Relaxed surfaces of MnB (Cmcm)

Miller indices refer to the conventional cell with roughly a = 3.0 Å, b = 7.6 Å, c = 3.0 Å. A slab's termination, or an adsorbate's site, needn't be the most stable one. Unless it was free, the lattice is the bulk crystal's, which may come from another functional.

A (111) slab (10 B and 10 Mn atoms, net moment 19.4 μB), relaxed in RPBE:
20
Lattice="4.1059 0 0 1.0891 4.0757 0 0 0 23.1526" pbc="T T F"
B 4.061 0.539 7.216
Mn 1.003 2.475 7.291
B 3.072 1.909 7.731
Mn 1.984 0.027 7.799
B 4.031 2.719 9.161
Mn 4.031 0.549 9.349
Mn 2.007 2.163 9.746
B 3.072 4.066 9.919
B 2.956 0.815 11.215
Mn 4.038 2.713 11.354
Mn 0.907 0.267 11.799
B 1.988 2.164 11.938
B 2.962 2.99 13.233
Mn 2.938 0.817 13.406
Mn 0.913 2.431 13.803
B 0.914 0.261 13.992
B 1.873 1.071 15.421
Mn 2.961 2.953 15.354
Mn 3.942 0.505 15.862
B 0.884 2.441 15.936

A (111) slab with H added as an adsorbate (30 B, 1 H and 30 Mn atoms, net moment 58.2 μB), relaxed in RPBE with the first 30 atoms held:
61
Lattice="5.195 4.0757 0 -7.1228 4.0757 0 0 0 23.1526" pbc="T T F"
B -0.045 0.539 5.966
Mn -3.103 2.475 6.041
Mn 1.003 2.475 6.041
B -3.062 4.615 5.966
B 1.044 4.615 5.966
Mn -2.014 6.551 6.041
B -1.034 1.909 6.481
Mn -5.139 4.103 6.549
Mn -1.033 4.103 6.549
Mn 3.073 4.103 6.549
B -4.051 5.984 6.481
B 0.055 5.984 6.481
B -4.181 2.719 7.911
B -0.075 2.719 7.911
B -3.092 6.795 7.911
Mn -0.074 0.549 8.099
Mn -3.091 4.625 8.099
Mn 1.015 4.625 8.099
Mn -2.099 2.163 8.496
Mn 2.007 2.163 8.496
Mn -1.01 6.239 8.496
B -5.14 4.066 8.669
B -1.034 4.066 8.669
B 3.072 4.066 8.669
B -1.15 0.815 9.965
B -4.167 4.891 9.965
B -0.061 4.891 9.965
Mn -4.174 2.713 10.104
Mn -0.068 2.713 10.104
Mn -3.085 6.788 10.104
Mn -6.214 4.343 10.547
Mn -2.11 4.341 10.547
Mn 1.996 4.343 10.549
B -2.12 2.162 10.688
B 1.988 2.164 10.686
B -1.028 6.241 10.686
B -1.144 2.989 11.982
B 2.957 2.987 11.98
B -0.054 7.066 11.981
Mn -1.169 0.812 12.15
Mn -4.187 4.89 12.162
Mn -0.079 4.895 12.155
Mn -2.105 6.507 12.546
Mn -3.188 2.434 12.57
Mn 0.907 2.429 12.555
B -6.212 4.338 12.738
B -2.106 4.338 12.735
B 1.997 4.335 12.743
Mn 2.954 2.944 14.104
Mn -1.123 2.963 14.108
B 2.947 5.126 14.14
B -1.146 5.162 14.148
Mn -0.068 7.036 14.102
B -5.254 5.142 14.177
Mn -0.174 0.499 14.603
Mn -3.183 4.595 14.596
Mn 0.914 4.562 14.616
B -3.249 2.411 14.719
B 0.875 2.432 14.692
B -2.142 6.522 14.682
H -2.502 3.156 15.527

A (111) slab with N added as an adsorbate (30 B, 30 Mn and 1 N atoms, net moment 58.7 μB), relaxed in RPBE with the first 30 atoms held:
61
Lattice="5.195 4.0757 0 -7.1228 4.0757 0 0 0 23.1526" pbc="T T F"
B -0.045 0.539 5.966
Mn -3.103 2.475 6.041
Mn 1.003 2.475 6.041
B -3.062 4.615 5.966
B 1.044 4.615 5.966
Mn -2.014 6.551 6.041
B -1.034 1.909 6.481
Mn -5.139 4.103 6.549
Mn -1.033 4.103 6.549
Mn 3.073 4.103 6.549
B -4.051 5.984 6.481
B 0.055 5.984 6.481
B -4.181 2.719 7.911
B -0.075 2.719 7.911
B -3.092 6.795 7.911
Mn -0.074 0.549 8.099
Mn -3.091 4.625 8.099
Mn 1.015 4.625 8.099
Mn -2.099 2.163 8.496
Mn 2.007 2.163 8.496
Mn -1.01 6.239 8.496
B -5.14 4.066 8.669
B -1.034 4.066 8.669
B 3.072 4.066 8.669
B -1.15 0.815 9.965
B -4.167 4.891 9.965
B -0.061 4.891 9.965
Mn -4.174 2.713 10.104
Mn -0.068 2.713 10.104
Mn -3.085 6.788 10.104
Mn -6.216 4.342 10.547
Mn -2.108 4.342 10.544
Mn 1.999 4.339 10.547
B -2.115 2.163 10.681
B 1.99 2.165 10.691
B -1.031 6.241 10.686
B -1.146 2.989 11.975
B 2.952 2.985 12.017
B -0.048 7.074 11.972
Mn -0.072 4.888 12.145
Mn -1.17 0.804 12.164
Mn -4.183 4.903 12.162
Mn -3.185 2.44 12.531
Mn 0.893 2.427 12.547
Mn -2.087 6.51 12.536
B -6.228 4.331 12.747
B 1.984 4.341 12.737
B -2.112 4.352 12.736
Mn -5.187 2.991 14.076
Mn -1.172 2.956 14.1
B -5.323 5.143 14.137
B -1.089 5.105 14.075
B 2.917 5.186 14.115
Mn 2.822 2.954 14.225
Mn 0.907 4.598 14.628
Mn -0.233 0.475 14.69
B 0.787 2.434 14.68
B -3.23 2.478 14.678
Mn -3.173 4.659 14.667
B -1.741 6.437 14.937
N -2.989 6.723 15.487

A (111) slab with N added as an adsorbate (30 B, 30 Mn and 1 N atoms, net moment 57.7 μB), relaxed in RPBE with the first 30 atoms held:
61
Lattice="5.195 4.0757 0 -7.1228 4.0757 0 0 0 23.1526" pbc="T T F"
B -0.045 0.539 5.966
Mn -3.103 2.475 6.041
Mn 1.003 2.475 6.041
B -3.062 4.615 5.966
B 1.044 4.615 5.966
Mn -2.014 6.551 6.041
B -1.034 1.909 6.481
Mn -5.139 4.103 6.549
Mn -1.033 4.103 6.549
Mn 3.073 4.103 6.549
B -4.051 5.984 6.481
B 0.055 5.984 6.481
B -4.181 2.719 7.911
B -0.075 2.719 7.911
B -3.092 6.795 7.911
Mn -0.074 0.549 8.099
Mn -3.091 4.625 8.099
Mn 1.015 4.625 8.099
Mn -2.099 2.163 8.496
Mn 2.007 2.163 8.496
Mn -1.01 6.239 8.496
B -5.14 4.066 8.669
B -1.034 4.066 8.669
B 3.072 4.066 8.669
B -1.15 0.815 9.965
B -4.167 4.891 9.965
B -0.061 4.891 9.965
Mn -4.174 2.713 10.104
Mn -0.068 2.713 10.104
Mn -3.085 6.788 10.104
Mn -6.216 4.34 10.544
Mn -2.105 4.341 10.547
Mn 1.996 4.336 10.554
B -2.117 2.162 10.684
B 1.986 2.163 10.699
B -1.031 6.238 10.688
B -1.14 2.987 11.981
B 2.956 2.986 12.009
B -0.055 7.06 11.977
Mn -1.171 0.813 12.147
Mn -4.18 4.89 12.145
Mn -0.089 4.885 12.159
Mn -3.194 2.438 12.541
Mn 0.917 2.43 12.581
Mn -2.111 6.515 12.557
B -6.211 4.336 12.724
B -2.106 4.344 12.733
B 1.996 4.33 12.747
Mn -1.177 2.975 14.117
B -5.265 5.082 14.101
B 2.984 5.212 14.084
Mn -0.063 7.019 14.103
B -1.142 5.158 14.162
Mn 2.925 2.979 14.252
Mn -0.179 0.474 14.559
Mn -3.19 4.595 14.583
Mn 0.977 4.63 14.576
B -3.247 2.463 14.668
B -2.142 6.512 14.699
B 0.851 2.303 14.885
N 1.564 3.274 15.657

A (111) slab (30 B and 30 Mn atoms, net moment 58.4 μB), relaxed in RPBE with the first 30 atoms held:
60
Lattice="5.195 4.0757 0 -7.1228 4.0757 0 0 0 23.1526" pbc="T T F"
B -0.045 0.539 5.966
Mn -3.103 2.475 6.041
Mn 1.003 2.475 6.041
B -3.062 4.615 5.966
B 1.044 4.615 5.966
Mn -2.014 6.551 6.041
B -1.034 1.909 6.481
Mn -5.139 4.103 6.549
Mn -1.033 4.103 6.549
Mn 3.073 4.103 6.549
B -4.051 5.984 6.481
B 0.055 5.984 6.481
B -4.181 2.719 7.911
B -0.075 2.719 7.911
B -3.092 6.795 7.911
Mn -0.074 0.549 8.099
Mn -3.091 4.625 8.099
Mn 1.015 4.625 8.099
Mn -2.099 2.163 8.496
Mn 2.007 2.163 8.496
Mn -1.01 6.239 8.496
B -5.14 4.066 8.669
B -1.034 4.066 8.669
B 3.072 4.066 8.669
B -1.15 0.815 9.965
B -4.167 4.891 9.965
B -0.061 4.891 9.965
Mn -4.174 2.713 10.104
Mn -0.068 2.713 10.104
Mn -3.085 6.788 10.104
Mn -6.216 4.341 10.55
Mn -2.11 4.341 10.55
Mn 1.997 4.342 10.549
B -2.117 2.164 10.688
B 1.989 2.163 10.689
B -1.029 6.239 10.689
B -1.143 2.989 11.984
B 2.963 2.989 11.984
B -0.054 7.065 11.985
Mn -1.167 0.817 12.155
Mn -4.183 4.892 12.157
Mn -0.078 4.893 12.156
Mn -3.191 2.43 12.554
Mn 0.914 2.429 12.553
Mn -2.105 6.506 12.555
B -6.21 4.337 12.744
B -2.101 4.337 12.745
B 2.004 4.337 12.744
Mn -1.145 2.951 14.106
Mn 2.96 2.952 14.107
Mn -0.056 7.029 14.105
B -5.251 5.145 14.171
B -1.147 5.148 14.176
B 2.962 5.147 14.172
Mn -0.166 0.501 14.618
Mn -3.181 4.58 14.615
Mn 0.924 4.581 14.616
B -3.223 2.44 14.687
B 0.882 2.439 14.687
B -2.138 6.516 14.691
